Relaxed structures: Ca2Al2Se5

In Ca2Al2Se5, one Al atom in 8 was replaced by Zn, Ge or In. All runs used one cell of 36 atoms, in which the atoms and the lattice relaxed.

Zn substituting for Al in Ca2Al2Se5 (P-3m1), 1 in 8, spin-polarized, relaxed in r2SCAN+D3(BJ) (VASP):
{"group": "P3m1", "cell": {"a": 7.979, "c": 16.694}, "sites": [["Al", "1b", "1/3", "2/3", 0.3435], ["Al", "3d", 0.3331, 0.1666, 0.344], ["Al", "3d", 0.5036, 0.0072, 0.6537], ["Ca", "1a", 0, 0, 0.1068], ["Ca", "1b", "1/3", "2/3", 0.893], ["Ca", "3d", 0.3328, 0.1664, 0.8942], ["Ca", "3d", 0.5, 0, 0.1074], ["Se", "1a", 0, 0, 0.4027], ["Se", "1a", 0, 0, 0.7952], ["Se", "1b", "1/3", "2/3", 0.2066], ["Se", "1b", "1/3", "2/3", 0.6], ["Se", "1c", "2/3", "1/3", 0.0008], ["Se", "3d", 0.0005, 0.5003, 0.4021], ["Se", "3d", 0.1671, 0.3343, 0.0009], ["Se", "3d", 0.333, 0.1665, 0.207], ["Se", "3d", 0.3392, 0.1696, 0.597], ["Se", "3d", 0.5002, 0.0004, 0.793], ["Zn", "1a", 0, 0, 0.6534]]}

Zn substituting for Al in Ca2Al2Se5 (P-3m1), 1 in 8, spin-polarized, relaxed in rev-vdW-DF2 (VASP):
{"group": "P3m1", "cell": {"a": 8.023, "c": 16.715}, "sites": [["Al", "1b", "1/3", "2/3", 0.3439], ["Al", "3d", 0.3331, 0.1666, 0.3445], ["Al", "3d", 0.5037, 0.0073, 0.6533], ["Ca", "1a", 0, 0, 0.1066], ["Ca", "1b", "1/3", "2/3", 0.8933], ["Ca", "3d", 0.3326, 0.1663, 0.8943], ["Ca", "3d", 0.5, 0.0001, 0.1069], ["Se", "1a", 0, 0, 0.4051], ["Se", "1a", 0, 0, 0.7963], ["Se", "1b", "1/3", "2/3", 0.2056], ["Se", "1b", "1/3", "2/3", 0.5978], ["Se", "1c", "2/3", "1/3", 0.0006], ["Se", "3d", 0.0006, 0.5003, 0.4045], ["Se", "3d", 0.1671, 0.3342, 0.0009], ["Se", "3d", 0.3331, 0.1665, 0.2061], ["Se", "3d", 0.3391, 0.1695, 0.5947], ["Se", "3d", 0.5002, 0.0004, 0.7939], ["Zn", "1a", 0, 0, 0.6532]]}

Ge substituting for Al in Ca2Al2Se5 (P-3m1), 1 in 8, spin-polarized, relaxed in r2SCAN+D3(BJ) (VASP):
{"group": "P3m1", "cell": {"a": 8.05, "c": 16.603}, "sites": [["Al", "1b", "1/3", "2/3", 0.3422], ["Al", "3d", 0.3333, 0.1667, 0.3428], ["Al", "3d", 0.5016, 0.0032, 0.6583], ["Ca", "1a", 0, 0, 0.1063], ["Ca", "1b", "1/3", "2/3", 0.8947], ["Ca", "3d", 0.0001, 0.5, 0.1062], ["Ca", "3d", 0.335, 0.1675, 0.8947], ["Ge", "1a", 0, 0, 0.6531], ["Se", "1a", 0, 0, 0.4018], ["Se", "1a", 0, 0, 0.7937], ["Se", "1b", "1/3", "2/3", 0.2051], ["Se", "1b", "1/3", "2/3", 0.6009], ["Se", "1c", "2/3", "1/3", 0.0007], ["Se", "3d", 0.0003, 0.5002, 0.7955], ["Se", "3d", 0.0006, 0.5003, 0.4011], ["Se", "3d", 0.1663, 0.3326, 0], ["Se", "3d", 0.3332, 0.1666, 0.2056], ["Se", "3d", 0.3528, 0.1764, 0.5962]]}

Ge substituting for Al in Ca2Al2Se5 (P-3m1), 1 in 8, spin-polarized, relaxed in rev-vdW-DF2 (VASP):
{"group": "P3m1", "cell": {"a": 8.096, "c": 16.621}, "sites": [["Al", "1b", "1/3", "2/3", 0.3425], ["Al", "3d", 0.3333, 0.1666, 0.3431], ["Al", "3d", 0.5016, 0.0031, 0.6578], ["Ca", "1a", 0, 0, 0.1059], ["Ca", "1b", "1/3", "2/3", 0.895], ["Ca", "3d", 0.0001, 0.5, 0.1059], ["Ca", "3d", 0.3352, 0.1676, 0.8952], ["Ge", "1a", 0, 0, 0.6531], ["Se", "1a", 0, 0, 0.4041], ["Se", "1a", 0, 0, 0.7959], ["Se", "1b", "1/3", "2/3", 0.2041], ["Se", "1b", "1/3", "2/3", 0.5984], ["Se", "1c", "2/3", "1/3", 0.0008], ["Se", "3d", 0.0003, 0.5001, 0.7963], ["Se", "3d", 0.0006, 0.5003, 0.4034], ["Se", "3d", 0.1664, 0.3328, 0.0001], ["Se", "3d", 0.3332, 0.1666, 0.2046], ["Se", "3d", 0.3527, 0.1763, 0.5937]]}

In substituting for Al in Ca2Al2Se5 (P-3m1), 1 in 8, relaxed in r2SCAN+D3(BJ) (VASP):
{"group": "P3m1", "cell": {"a": 8.045, "c": 16.689}, "sites": [["Al", "1b", "1/3", "2/3", 0.3417], ["Al", "3d", 0.3333, 0.1666, 0.3415], ["Al", "3d", 0.5014, 0.0028, 0.6579], ["Ca", "1a", 0, 0, 0.1053], ["Ca", "1b", "1/3", "2/3", 0.8938], ["Ca", "3d", 0.0009, 0.5005, 0.1065], ["Ca", "3d", 0.337, 0.1685, 0.8964], ["In", "1a", 0, 0, 0.6564], ["Se", "1a", 0, 0, 0.4005], ["Se", "1a", 0, 0, 0.8041], ["Se", "1b", "1/3", "2/3", 0.2055], ["Se", "1b", "1/3", "2/3", 0.6004], ["Se", "1c", "2/3", "1/3", 0.0022], ["Se", "3d", 0.0002, 0.5001, 0.3999], ["Se", "3d", 0.1674, 0.3348, 0.0006], ["Se", "3d", 0.3326, 0.1663, 0.2052], ["Se", "3d", 0.3517, 0.1758, 0.5942], ["Se", "3d", 0.5005, 0.001, 0.7944]]}

In substituting for Al in Ca2Al2Se5 (P-3m1), 1 in 8, relaxed in rev-vdW-DF2 (VASP):
{"group": "P3m1", "cell": {"a": 8.09, "c": 16.714}, "sites": [["Al", "1b", "1/3", "2/3", 0.3418], ["Al", "3d", 0.3332, 0.1666, 0.3417], ["Al", "3d", 0.5014, 0.0028, 0.6578], ["Ca", "1a", 0, 0, 0.1049], ["Ca", "1b", "1/3", "2/3", 0.8941], ["Ca", "3d", 0.0009, 0.5005, 0.1061], ["Ca", "3d", 0.3372, 0.1686, 0.8967], ["In", "1a", 0, 0, 0.6562], ["Se", "1a", 0, 0, 0.4026], ["Se", "1a", 0, 0, 0.8053], ["Se", "1b", "1/3", "2/3", 0.2044], ["Se", "1b", "1/3", "2/3", 0.5983], ["Se", "1c", "2/3", "1/3", 0.0022], ["Se", "3d", 0.0002, 0.5001, 0.402], ["Se", "3d", 0.1673, 0.3346, 0.0006], ["Se", "3d", 0.3326, 0.1663, 0.2041], ["Se", "3d", 0.352, 0.176, 0.5922], ["Se", "3d", 0.5005, 0.001, 0.7955]]}
